Relaxed structures: Pm-3m Pd3Sn(111) on P63/mmc MoTe2(0001)

3 cells of Pd3Sn(111) on 7 of MoTe2(0001), with [11-2] along [5-4-10]; the film is strained by −4.1% and −4.1% in the plane and +3.5% along its normal. The learned potential PET-MAD placed the film on the substrate, for up to three pairs of terminations. DFT then relaxed up to 6 Å on each side of the interface, with the rest of the substrate held and the rest of the film rigid, and the same atoms of each slab alone.

The interface (28 Mo, 45 Pd, 15 Sn and 56 Te atoms), relaxed in r2SCAN+rVV10:
144
Lattice="-1.7729 9.2123 0 -7.0916 -6.1415 0 0 0 50.4" pbc="T T F"
Te -7.097 -2.047 6.59
Te -3.551 -2.047 6.59
Te -5.324 1.024 6.59
Te -1.778 1.024 6.59
Te -7.097 4.094 6.59
Te -3.551 4.094 6.59
Te -1.778 7.165 6.59
Mo -7.099 -4.094 8.379
Mo -5.326 -1.023 8.379
Mo -1.78 -1.023 8.379
Mo -7.099 2.048 8.379
Mo -3.553 2.048 8.379
Mo -5.326 5.119 8.379
Mo -1.78 5.119 8.379
Te -7.098 -2.047 10.173
Te -3.552 -2.047 10.173
Te -5.325 1.023 10.173
Te -1.779 1.023 10.173
Te -7.098 4.094 10.173
Te -3.552 4.094 10.173
Te -1.779 7.165 10.173
Te -7.092 -4.094 13.651
Te -5.319 -1.024 13.651
Te -1.773 -1.024 13.651
Te -7.092 2.047 13.651
Te -3.546 2.047 13.651
Te -5.319 5.118 13.651
Te -1.773 5.118 13.651
Mo -7.092 -2.047 15.446
Mo -3.546 -2.047 15.446
Mo -5.319 1.024 15.446
Mo -1.773 1.024 15.446
Mo -7.092 4.094 15.446
Mo -3.546 4.094 15.446
Mo -1.773 7.165 15.446
Te -7.092 -4.094 17.242
Te -5.319 -1.024 17.242
Te -1.773 -1.024 17.242
Te -7.092 2.047 17.242
Te -3.546 2.047 17.242
Te -5.319 5.118 17.242
Te -1.773 5.118 17.242
Te -7.092 -2.047 20.771
Te -3.546 -2.047 20.771
Te -5.319 1.024 20.771
Te -1.773 1.024 20.771
Te -7.092 4.094 20.771
Te -3.546 4.094 20.771
Te -1.773 7.165 20.771
Mo -7.092 -4.094 22.566
Mo -5.319 -1.024 22.566
Mo -1.773 -1.024 22.566
Mo -7.092 2.047 22.566
Mo -3.546 2.047 22.566
Mo -5.319 5.118 22.566
Mo -1.773 5.118 22.566
Te -7.092 -2.047 24.361
Te -3.546 -2.047 24.361
Te -5.319 1.024 24.361
Te -1.773 1.024 24.361
Te -7.092 4.094 24.361
Te -3.546 4.094 24.361
Te -1.773 7.165 24.361
Te -5.288 -0.975 27.841
Te -1.778 -0.974 27.836
Te -3.536 2.055 27.843
Te -1.759 5.152 27.819
Te -7.074 -4.101 27.868
Te -7.043 2.111 27.868
Te -5.346 5.172 27.866
Mo -7.041 -2.033 29.605
Mo -3.571 4.106 29.598
Mo -1.762 7.243 29.599
Mo -3.533 -1.988 29.659
Mo -5.295 1.046 29.667
Mo -1.776 1.049 29.663
Mo -7.082 4.131 29.712
Te -1.763 5.157 31.244
Te -7.113 -4.019 31.471
Te -5.348 -1.006 31.469
Te -1.723 -1.016 31.456
Te -7.099 2.038 31.469
Te -3.526 2.134 31.461
Te -5.253 5.169 31.46
Pd -7.082 -3.037 34.118
Pd -6.171 -0.437 34.066
Pd -7.913 1.624 34.095
Pd -2.647 2.618 34.051
Pd -4.448 4.713 34.115
Pd -3.535 7.258 34.066
Pd -4.426 -2.486 34.216
Pd -0.856 0.577 34.231
Pd -5.295 2.139 34.225
Sn -1.754 5.194 34.28
Sn -3.527 0.078 34.416
Sn -7.075 4.17 34.44
Pd -7.66 0.079 36.547
Pd -1.477 3.658 36.548
Pd -3.243 5.727 36.545
Pd -6.803 -4.514 36.633
Sn -5.912 -1.965 36.576
Pd -3.227 -1.462 36.606
Pd -5.03 0.593 36.602
Pd -2.353 1.127 36.604
Pd -6.786 2.627 36.632
Sn -4.119 3.172 36.571
Pd -5.887 5.212 36.632
Sn -2.343 8.259 36.568
Pd -5.607 -3.497 38.974
Pd -7.38 -1.45 38.974
Pd -4.721 -0.938 38.974
Pd -2.061 -0.426 38.974
Sn -6.494 1.109 38.974
Pd -3.834 1.621 38.974
Sn -1.175 2.133 38.974
Pd -8.267 3.156 38.974
Pd -5.607 3.668 38.974
Pd -2.948 4.18 38.974
Sn -4.721 6.227 38.974
Pd -2.061 6.739 38.974
Pd -7.078 -2.977 41.335
Pd -4.434 -2.471 41.335
Pd -6.195 -0.434 41.331
Pd -0.876 0.59 41.331
Pd -7.98 1.623 41.335
Pd -5.305 2.141 41.335
Pd -2.661 2.647 41.335
Pd -4.422 4.684 41.331
Pd -3.532 7.259 41.335
Sn -3.539 0.085 41.353
Sn -7.085 4.18 41.353
Sn -1.766 5.203 41.353
Pd -6.786 -4.525 43.648
Pd -7.676 0.081 43.648
Pd -5.013 0.593 43.648
Pd -2.357 1.104 43.648
Pd -5.903 5.199 43.648
Pd -3.241 5.711 43.648
Pd -3.243 -1.455 43.652
Pd -6.789 2.639 43.652
Pd -1.47 3.663 43.652
Sn -5.901 -1.964 43.839
Sn -4.128 3.154 43.839
Sn -2.355 8.272 43.839

The strained slab of Pm-3m Pd3Sn(111) alone (45 Pd and 15 Sn atoms), relaxed in r2SCAN+rVV10:
60
Lattice="-1.7729 9.2123 0 -7.0916 -6.1415 0 0 0 23.04" pbc="T T F"
Sn -3.516 0.093 6.712
Sn -7.061 4.187 6.712
Sn -1.743 5.211 6.711
Pd -7.072 -2.981 6.806
Pd -4.412 -2.463 6.785
Pd -6.181 -0.41 6.807
Pd -0.863 0.613 6.807
Pd -7.958 1.631 6.785
Pd -5.299 2.137 6.806
Pd -2.639 2.655 6.786
Pd -4.408 4.708 6.806
Pd -3.526 7.255 6.806
Pd -6.781 -4.508 9.15
Sn -5.896 -1.949 9.14
Pd -5.008 0.61 9.15
Pd -6.785 2.659 9.15
Sn -4.123 3.169 9.14
Sn -2.35 8.287 9.14
Pd -3.24 -1.435 9.15
Pd -7.672 0.1 9.151
Pd -2.353 1.123 9.151
Pd -1.466 3.683 9.15
Pd -5.899 5.218 9.151
Pd -3.235 5.728 9.15
Pd -5.597 -3.486 11.524
Pd -7.37 -1.438 11.524
Pd -4.711 -0.927 11.524
Pd -2.051 -0.415 11.524
Sn -6.484 1.12 11.524
Pd -3.824 1.632 11.524
Sn -1.165 2.144 11.524
Pd -8.257 3.168 11.524
Pd -5.597 3.679 11.524
Pd -2.938 4.191 11.524
Sn -4.711 6.239 11.524
Pd -2.051 6.75 11.524
Pd -7.068 -2.965 13.884
Pd -4.424 -2.459 13.885
Pd -6.185 -0.422 13.88
Sn -3.529 0.097 13.903
Pd -0.866 0.601 13.88
Pd -7.97 1.635 13.885
Pd -5.295 2.153 13.884
Pd -2.651 2.659 13.885
Sn -7.075 4.191 13.903
Pd -4.412 4.696 13.88
Sn -1.756 5.215 13.903
Pd -3.522 7.27 13.884
Pd -6.776 -4.513 16.197
Pd -3.233 -1.444 16.202
Pd -7.666 0.092 16.198
Pd -5.004 0.605 16.197
Pd -2.347 1.116 16.198
Pd -6.779 2.651 16.202
Pd -1.46 3.674 16.202
Pd -5.893 5.21 16.198
Pd -3.231 5.723 16.197
Sn -5.891 -1.952 16.388
Sn -4.118 3.166 16.388
Sn -2.345 8.284 16.388
